Relaxed structures from a DFT study of P on Si's site next to a vacancy of O in SiO2 (P3221)

They can include metastable forms, forms that only their symmetry keeps from distorting, and reference structures, such as a clean host or a free molecule. Many lattices were held, and may come from another functional. Learned potentials proposed many of the starting structures, and made any amorphous part.

A supercell with the defect (47 O, 1 P and 23 Si atoms, charge -1), relaxed in r2SCAN:
71
Lattice="0 -8.5203 -5.416 0 8.5203 -5.416 9.8384 0 -5.416" pbc="T T T"
O 8.12 0.751 -13.832
O 8.797 3.178 -13.377
O 6.29 -0.993 -13.269
Si 9.744 4.278 -12.701
Si 7.367 0.023 -12.598
O 8.774 5.362 -11.988
O 8.416 -0.853 -11.75
O 6.672 1.071 -11.59
O 9.242 -3.379 -11.548
O 6.084 3.612 -11.527
O 3.276 -0.522 -11.317
Si 3.773 -1.959 -10.768
Si 8.698 6.435 -10.78
Si 8.881 -2.009 -10.741
Si 6.281 2.296 -10.588
O 2.293 2.606 -10.436
O 5.265 -1.786 -10.179
O 9.731 -6.556 -10.15
O 7.262 -5.821 -10.036
O 4.863 1.959 -9.907
O 7.736 -2.412 -9.679
O 2.822 -2.467 -9.56
O 7.667 6.024 -9.605
O 7.419 2.597 -9.469
Si 3.36 2.226 -9.322
Si 8.497 -6.377 -9.164
Si 6.276 -2.285 -9.022
Si 6.206 6.399 -9.017
Si 1.343 -2.291 -8.93
Si 8.692 1.906 -8.659
O 3.024 0.862 -8.479
O 5.793 -3.708 -8.445
O 8.184 0.363 -8.428
O 5.565 5.054 -8.415
O 0.916 -3.666 -8.159
O 3.528 3.402 -8.179
O 1.311 -1.045 -7.903
O 4.091 -5.539 -7.78
O 6.289 -1.261 -7.769
Si 4.555 4.343 -7.378
Si 2.307 0.069 -7.282
O 9.156 2.504 -7.254
Si 5.012 -4.349 -7.184
Si 7.277 -0.118 -7.188
O 1.355 -7.374 -6.827
O 6.394 1.1 -6.618
O 3.742 5.475 -6.55
P 0.971 -3.802 -6.494
O 4.083 -3.244 -6.465
O 1.454 1.091 -6.381
O 3.378 -0.695 -6.338
O 5.449 3.524 -6.315
Si 0.754 -6.068 -6.052
O 0.844 3.629 -6.14
O 8.205 -0.685 -5.992
Si 3.867 -1.972 -5.486
Si 6.036 2.244 -5.546
Si 1.207 2.281 -5.323
O 5.291 -1.581 -4.817
O 0.326 6.559 -4.717
O 0.363 -1.483 -4.559
O 4.938 1.641 -4.54
O 0.021 1.831 -4.358
O 2.524 2.587 -4.44
O 2.87 -2.336 -4.26
Si 1.42 -2.195 -3.564
Si 3.716 1.954 -3.557
O 0.818 -3.604 -3.045
O 3.347 0.517 -2.926
O 1.547 -1.281 -2.251
Si 2.384 -0.008 -1.736

A supercell with the defect (47 O, 1 P and 23 Si atoms, charge -1), relaxed in HSE06:
71
Lattice="0 -8.5203 -5.416 0 8.5203 -5.416 9.8384 0 -5.416" pbc="T T T"
O 8.127 0.766 -13.822
O 8.814 3.187 -13.398
O 6.305 -0.986 -13.282
Si 9.761 4.272 -12.704
Si 7.372 0.027 -12.601
O 8.794 5.338 -11.971
O 8.415 -0.855 -11.758
O 6.671 1.062 -11.588
O 9.233 -3.379 -11.548
O 6.081 3.597 -11.532
O 3.262 -0.539 -11.319
Si 3.76 -1.969 -10.767
Si 8.698 6.418 -10.776
Si 8.868 -2.012 -10.749
Si 6.272 2.284 -10.59
O 2.278 2.607 -10.425
O 9.712 -6.561 -10.17
O 5.242 -1.784 -10.164
O 7.249 -5.825 -10.025
O 4.85 1.951 -9.922
O 7.715 -2.404 -9.697
O 2.804 -2.482 -9.571
O 7.657 6.011 -9.614
O 7.404 2.583 -9.466
Si 3.356 2.233 -9.324
Si 8.496 -6.373 -9.17
Si 6.268 -2.274 -9.023
Si 6.209 6.398 -9.015
Si 1.34 -2.29 -8.923
Si 8.688 1.91 -8.663
O 3.024 0.883 -8.465
O 5.8 -3.691 -8.428
O 8.194 0.37 -8.415
O 5.578 5.063 -8.394
O 3.542 3.415 -8.196
O 0.92 -3.653 -8.137
O 1.33 -1.039 -7.908
O 4.097 -5.523 -7.794
O 6.292 -1.244 -7.781
Si 4.563 4.34 -7.376
Si 2.322 0.069 -7.279
O 9.171 2.513 -7.272
Si 5.016 -4.347 -7.181
Si 7.286 -0.12 -7.185
O 1.364 -7.364 -6.824
O 6.411 1.091 -6.598
P 0.959 -3.8 -6.482
O 4.085 -3.253 -6.454
O 3.75 5.461 -6.541
O 3.4 -0.704 -6.356
O 1.469 1.065 -6.355
O 5.45 3.505 -6.326
O 0.864 3.602 -6.163
Si 0.748 -6.066 -6.057
O 8.207 -0.712 -6.002
Si 3.867 -1.975 -5.489
Si 6.033 2.237 -5.542
Si 1.206 2.268 -5.322
O 5.283 -1.591 -4.807
O 0.311 6.559 -4.696
O 0.343 -1.49 -4.558
O 4.923 1.645 -4.549
O 0.002 1.842 -4.376
O 2.508 2.577 -4.424
O 2.855 -2.318 -4.276
Si 1.413 -2.184 -3.572
Si 3.715 1.96 -3.554
O 0.829 -3.589 -3.034
O 3.362 0.531 -2.904
O 1.547 -1.259 -2.271
Si 2.385 -0.001 -1.735

A supercell with the defect (47 O, 1 P and 23 Si atoms, charge -1), relaxed in PBEsol:
71
Lattice="0 -8.5203 -5.416 0 8.5203 -5.416 9.8384 0 -5.416" pbc="T T T"
O 8.082 0.73 -13.867
O 8.793 3.141 -13.34
O 6.259 -1.018 -13.247
Si 9.738 4.277 -12.699
Si 7.344 0.021 -12.605
O 8.752 5.368 -12.001
O 8.415 -0.833 -11.749
O 9.233 -3.375 -11.561
O 6.651 1.085 -11.603
O 6.086 3.644 -11.512
O 3.275 -0.495 -11.306
Si 3.778 -1.943 -10.77
Si 8.701 6.434 -10.775
Si 8.887 -1.999 -10.745
Si 6.283 2.311 -10.583
O 5.285 -1.761 -10.196
O 9.755 -6.585 -10.133
O 7.291 -5.773 -10.054
O 4.869 1.962 -9.888
O 7.753 -2.414 -9.663
O 7.682 6.011 -9.582
O 2.847 -2.465 -9.543
O 7.435 2.611 -9.469
Si 3.351 2.224 -9.326
Si 8.5 -6.385 -9.165
Si 6.279 -2.28 -9.022
Si 6.204 6.382 -9.016
Si 1.353 -2.302 -8.924
Si 8.702 1.913 -8.645
O 5.783 -3.717 -8.465
O 3.014 0.843 -8.5
O 8.204 0.353 -8.437
O 5.562 5.019 -8.434
O 0.937 -3.69 -8.156
O 3.489 3.396 -8.164
O 1.29 -1.057 -7.883
O 4.093 -5.566 -7.76
O 6.28 -1.26 -7.756
Si 4.535 4.341 -7.378
Si 2.294 0.072 -7.282
Si 5.004 -4.349 -7.187
Si 7.286 -0.113 -7.187
O 9.142 2.519 -7.226
O 1.343 -7.367 -6.859
O 6.4 1.123 -6.641
O 3.728 5.498 -6.567
P 0.979 -3.792 -6.477
O 4.048 -3.238 -6.493
O 1.426 1.109 -6.402
O 3.375 -0.669 -6.319
O 5.42 3.535 -6.289
Si 0.753 -6.062 -6.052
O 0.86 3.666 -6.125
O 8.208 -0.67 -5.971
Si 3.863 -1.971 -5.49
Si 6.052 2.256 -5.542
Si 1.223 2.3 -5.325
O 2.298 -5.903 -5.045
O 5.306 -1.588 -4.837
O 0.345 6.55 -4.729
O 0.381 -1.457 -4.574
O 4.991 1.608 -4.51
O 2.573 2.598 -4.476
O 0.054 1.849 -4.331
O 2.886 -2.353 -4.244
Si 1.418 -2.203 -3.569
Si 3.736 1.936 -3.56
O 0.795 -3.623 -3.077
O 3.341 0.485 -2.955
O 1.534 -1.307 -2.231
Si 2.375 -0.013 -1.744

A supercell with the defect (47 O, 1 P and 23 Si atoms, charge -1), relaxed in RPBE:
71
Lattice="0 -8.5203 -5.416 0 8.5203 -5.416 9.8384 0 -5.416" pbc="T T T"
O 8.091 0.691 -13.893
O 8.79 3.103 -13.296
O 6.23 -1.023 -13.232
Si 9.718 4.274 -12.678
Si 7.332 0.021 -12.613
O 8.717 5.378 -12.006
O 8.397 -0.818 -11.729
O 9.194 -3.38 -11.595
O 6.643 1.123 -11.644
O 6.052 3.683 -11.497
O 3.285 -0.48 -11.315
Si 3.783 -1.935 -10.776
Si 8.694 6.456 -10.779
Si 8.871 -2.008 -10.749
Si 6.302 2.335 -10.592
O 5.3 -1.745 -10.218
O 9.82 -6.601 -10.089
O 7.36 -5.769 -10.08
O 4.921 1.942 -9.842
O 7.755 -2.441 -9.648
O 7.7 6.024 -9.559
O 2.857 -2.465 -9.541
O 7.495 2.656 -9.518
Si 3.385 2.209 -9.314
Si 8.532 -6.405 -9.152
Si 6.269 -2.286 -9.027
Si 6.204 6.37 -9.005
Si 1.348 -2.303 -8.942
Si 8.72 1.919 -8.65
O 5.755 -3.73 -8.485
O 8.174 0.362 -8.467
O 3.027 0.805 -8.523
O 5.584 4.988 -8.422
O 0.92 -3.711 -8.196
O 3.502 3.358 -8.116
O 1.274 -1.068 -7.88
O 6.253 -1.26 -7.758
O 4.054 -5.573 -7.745
Si 4.546 4.332 -7.352
Si 2.277 0.076 -7.29
Si 4.969 -4.34 -7.193
Si 7.261 -0.098 -7.203
O 9.119 2.51 -7.209
O 1.353 -7.358 -6.863
O 6.361 1.141 -6.663
O 3.716 5.504 -6.578
P 0.957 -3.79 -6.502
O 4.008 -3.207 -6.528
O 1.384 1.147 -6.464
O 3.346 -0.632 -6.274
O 5.432 3.568 -6.226
O 0.843 3.703 -6.077
Si 0.777 -6.06 -6.033
O 8.193 -0.644 -5.979
Si 3.846 -1.963 -5.484
Si 6.082 2.265 -5.525
Si 1.239 2.306 -5.333
O 2.358 -5.879 -5.05
O 5.302 -1.606 -4.834
O 0.355 6.583 -4.758
O 0.375 -1.465 -4.582
O 2.639 2.587 -4.548
O 5.07 1.6 -4.445
O 0.12 1.82 -4.29
O 2.874 -2.381 -4.236
Si 1.402 -2.216 -3.562
Si 3.757 1.924 -3.567
O 0.777 -3.643 -3.073
O 3.33 0.466 -2.987
O 1.507 -1.309 -2.222
Si 2.373 -0.017 -1.755
